Relaxed surfaces of Yb2CrO6 (C2/c)

Miller indices refer to the conventional cell with roughly a = 12.9 Å, b = 4.3 Å, c = 8.1 Å, beta = 109.3°. A slab's termination, or an adsorbate's site, needn't be the most stable one. Unless it was free, the lattice is the bulk crystal's, which may come from another functional.

A (310) slab (6 Cr, 36 O and 12 Yb atoms, net moment 12 μB), relaxed in r2SCAN with the first 20 atoms held:
54
Lattice="8.0576 0 0 2.1385 8.8963 0 0 0 24.1199" pbc="T T F"
O 1.991 3.472 9.34
O 8.205 8.528 9.333
O 2.093 6.751 9.872
O 4.722 2.248 10.026
O 7.364 2.273 10
O 6.122 6.982 10.093
O 6.02 4.563 10.381
Cr 6.043 2.969 10.69
Yb 4.095 6.098 10.68
Yb 8.124 6.205 10.783
Yb 7.991 0.002 10.853
Cr 2.014 3.238 10.946
Yb 3.963 0.109 10.956
O 2.037 1.645 11.255
O 4.074 8.122 11.543
O 8.751 3.935 11.636
O 3.335 3.96 11.61
O 8.103 8.353 11.763
O 6.066 2.735 12.296
O 1.991 6.576 12.302
O 2.707 1.151 6.42
O 2.056 4.036 6.979
O 9.35 7.928 6.969
O 5.651 1.288 7.243
O 6.768 7.734 7.161
O 6.116 3.906 7.378
O 4.033 7.591 7.475
Cr 2.112 0.338 7.67
Cr 8.043 8.632 7.669
Yb 4.043 3.075 7.784
Yb 8.203 3.308 7.878
Yb 2.166 6.034 7.859
O 0.686 1.058 8.135
Yb 6.038 5.909 8.116
O 4.044 5.137 8.651
O 8.14 5.363 8.658
O 3.17 0.65 8.891
O 4.889 5.565 12.742
O 7.975 0.846 12.976
O 4.014 1.068 12.986
Yb 2.019 0.3 13.519
O 7.372 5.154 13.488
Yb 5.893 0.173 13.777
Yb 7.912 2.9 13.757
Yb 4.016 3.131 13.854
Cr 5.947 5.868 13.964
Cr 2.155 6.471 13.967
O 6.166 7.509 14.171
O 1.942 2.301 14.258
O 2.41 4.919 14.394
O 3.432 7.369 14.472
O 6.003 2.168 14.656
O 8.908 7.176 14.668
O 5.353 5.043 15.207

A (310) slab with H added as an adsorbate (6 Cr, 1 H, 36 O and 12 Yb atoms, net moment 11 μB), relaxed in r2SCAN with the first 17 atoms held:
55
Lattice="8.0576 0 0 2.1385 8.8963 0 0 0 24.1199" pbc="T T F"
O 2.707 1.151 6.417
O 2.056 4.036 6.975
O 9.35 7.928 6.966
O 5.651 1.288 7.239
O 6.768 7.734 7.158
O 6.116 3.906 7.375
O 4.033 7.591 7.472
Cr 2.112 0.338 7.666
Cr 8.043 8.632 7.665
Yb 4.043 3.075 7.78
Yb 8.203 3.308 7.874
Yb 2.166 6.034 7.855
O 0.686 1.058 8.132
Yb 6.038 5.909 8.113
O 4.044 5.137 8.647
O 8.14 5.363 8.654
O 3.17 0.65 8.887
O 8.176 8.558 9.323
O 1.949 3.34 9.462
O 4.733 2.261 9.94
O 7.419 2.143 10.01
O 2.146 6.767 9.972
O 6.083 6.871 10.125
O 6.139 4.484 10.306
Cr 6.088 2.904 10.61
Yb 8.173 6.161 10.719
Yb 4.055 0.015 10.814
Yb 4.084 6.006 10.858
Yb 10.105 8.815 10.905
Cr 1.886 3.23 11.08
O 1.744 1.683 11.54
O 4.154 8.087 11.534
O 3.281 3.844 11.718
O 8.65 4.073 11.704
O 8.09 8.122 11.768
O 6.033 2.711 12.24
O 2.163 6.363 12.537
O 4.005 0.945 12.937
O 5.001 5.305 12.903
O 7.945 0.617 13.088
Yb 2.07 0.065 13.504
Yb 7.778 2.71 13.721
Yb 4.195 3.031 13.766
Yb 8.001 8.853 13.796
O 7.389 4.937 13.955
Cr 5.97 5.738 14.192
Cr 2.252 6.31 14.182
O 6.196 7.402 14.244
O 1.917 2.125 14.514
O 5.97 2.017 14.642
O 2.521 4.76 14.635
O 3.52 7.248 14.664
O 8.97 7.035 14.802
H 1.94 2.393 15.44
O 5.286 5.079 15.469

A (310) slab with H added as an adsorbate (6 Cr, 1 H, 36 O and 12 Yb atoms, net moment 11 μB), relaxed in r2SCAN with the first 17 atoms held:
55
Lattice="8.0576 0 0 2.1385 8.8963 0 0 0 24.1199" pbc="T T F"
O 2.707 1.151 6.417
O 2.056 4.036 6.975
O 9.35 7.928 6.966
O 5.651 1.288 7.239
O 6.768 7.734 7.158
O 6.116 3.906 7.375
O 4.033 7.591 7.472
Cr 2.112 0.338 7.666
Cr 8.043 8.632 7.665
Yb 4.043 3.075 7.78
Yb 8.203 3.308 7.874
Yb 2.166 6.034 7.855
O 0.686 1.058 8.132
Yb 6.038 5.909 8.113
O 4.044 5.137 8.647
O 8.14 5.363 8.654
O 3.17 0.65 8.887
O 8.175 8.575 9.324
O 1.95 3.528 9.576
O 4.726 2.268 9.986
O 2.117 6.714 9.993
O 7.407 2.133 10.069
O 6.082 6.857 10.095
O 6.162 4.481 10.36
Cr 6.078 2.897 10.681
Yb 8.139 6.065 10.728
Yb 4.085 5.995 10.832
Yb 10.064 8.786 10.818
Yb 6.193 8.874 10.801
Cr 1.947 3.254 11.172
O 1.872 1.654 11.393
O 4.115 8.081 11.45
O 8.096 8.013 11.763
O 3.344 3.865 11.858
O 8.675 4.004 11.86
O 6.008 2.726 12.307
O 2.267 6.306 12.625
O 5.334 5.625 12.862
O 7.91 0.621 12.985
O 4.035 0.764 12.951
Yb 1.979 0.18 13.4
Yb 7.855 2.642 13.829
Yb 8.06 8.816 13.785
Yb 4.033 2.777 13.884
O 7.449 4.874 14.235
Cr 2.388 6.361 14.25
O 1.912 2.133 14.256
Cr 6.085 5.738 14.295
O 3.691 7.302 14.643
O 6.433 7.29 14.612
O 5.959 1.901 14.68
O 2.701 4.848 14.83
O 9.124 7.099 14.868
O 5.143 4.868 15.477
H 4.172 5.106 15.493

A (310) slab with H added as an adsorbate (6 Cr, 1 H, 36 O and 12 Yb atoms, net moment 9.4 μB), relaxed in r2SCAN with the first 17 atoms held:
55
Lattice="8.0576 0 0 2.1385 8.8963 0 0 0 24.1199" pbc="T T F"
O 2.707 1.151 6.417
O 2.056 4.036 6.975
O 9.35 7.928 6.966
O 5.651 1.288 7.239
O 6.768 7.734 7.158
O 6.116 3.906 7.375
O 4.033 7.591 7.472
Cr 2.112 0.338 7.666
Cr 8.043 8.632 7.665
Yb 4.043 3.075 7.78
Yb 8.203 3.308 7.874
Yb 2.166 6.034 7.855
O 0.686 1.058 8.132
Yb 6.038 5.909 8.113
O 4.044 5.137 8.647
O 8.14 5.363 8.654
O 3.17 0.65 8.887
O 8.18 8.562 9.319
O 1.962 3.407 9.422
O 4.739 2.246 9.989
O 2.141 6.735 9.986
O 7.41 2.125 10.057
O 6.086 6.85 10.123
O 6.147 4.463 10.418
Cr 6.085 2.872 10.697
Yb 8.164 6.106 10.739
Yb 6.18 8.895 10.809
Yb 4.092 5.993 10.871
Yb 10.114 8.793 10.88
Cr 1.916 3.185 11.022
O 1.82 1.602 11.324
O 4.156 8.066 11.539
O 3.291 3.825 11.691
O 8.673 3.979 11.706
O 8.093 8.084 11.745
O 6.037 2.633 12.321
O 2.156 6.365 12.567
O 4.047 0.931 12.927
O 7.932 0.652 13.043
O 4.933 5.297 12.959
Yb 2.072 0.14 13.498
Yb 7.991 2.771 13.668
Yb 8.012 8.828 13.722
Yb 3.919 3.068 13.767
O 7.398 4.954 13.87
O 1.947 2.199 14.178
Cr 5.978 5.732 14.187
Cr 2.253 6.367 14.212
O 6.21 7.393 14.213
O 2.522 4.832 14.704
O 3.506 7.326 14.682
O 5.974 2.072 14.825
O 8.959 7.093 14.816
O 5.372 5.1 15.516
H 5.991 2.176 15.782

A (310) slab (6 Cr, 36 O and 12 Yb atoms, net moment 12 μB), relaxed in r2SCAN with the first 17 atoms held:
54
Lattice="8.0576 0 0 2.1385 8.8963 0 0 0 24.1199" pbc="T T F"
O 2.707 1.151 6.417
O 2.056 4.036 6.975
O 9.35 7.928 6.966
O 5.651 1.288 7.239
O 6.768 7.734 7.158
O 6.116 3.906 7.375
O 4.033 7.591 7.472
Cr 2.112 0.338 7.666
Cr 8.043 8.632 7.665
Yb 4.043 3.075 7.78
Yb 8.203 3.308 7.874
Yb 2.166 6.034 7.855
O 0.686 1.058 8.132
Yb 6.038 5.909 8.113
O 4.044 5.137 8.647
O 8.14 5.363 8.654
O 3.17 0.65 8.887
O 8.179 8.57 9.316
O 1.968 3.408 9.42
O 4.729 2.27 9.918
O 7.412 2.143 9.961
O 2.131 6.751 9.96
O 6.087 6.857 10.132
O 6.149 4.49 10.346
Cr 6.091 2.895 10.608
Yb 4.033 0.004 10.808
Yb 8.173 6.11 10.767
Yb 4.071 5.983 10.896
Yb 10.098 8.798 10.881
Cr 1.9 3.166 11.026
O 1.782 1.576 11.295
O 4.135 8.054 11.517
O 3.278 3.773 11.706
O 8.655 3.965 11.68
O 8.093 8.094 11.731
O 6.056 2.655 12.213
O 2.128 6.32 12.492
O 4.013 0.937 12.869
O 4.91 5.27 12.936
O 7.916 0.644 13.006
Yb 2.043 0.162 13.483
Yb 7.844 2.72 13.763
Yb 3.985 2.978 13.808
O 7.385 4.95 13.813
Yb 7.99 8.88 13.755
Cr 5.972 5.746 14.143
O 6.197 7.408 14.135
O 1.918 2.185 14.181
Cr 2.24 6.34 14.152
O 5.923 2.021 14.603
O 3.492 7.309 14.6
O 2.528 4.822 14.665
O 8.953 7.066 14.756
O 5.391 5.167 15.496
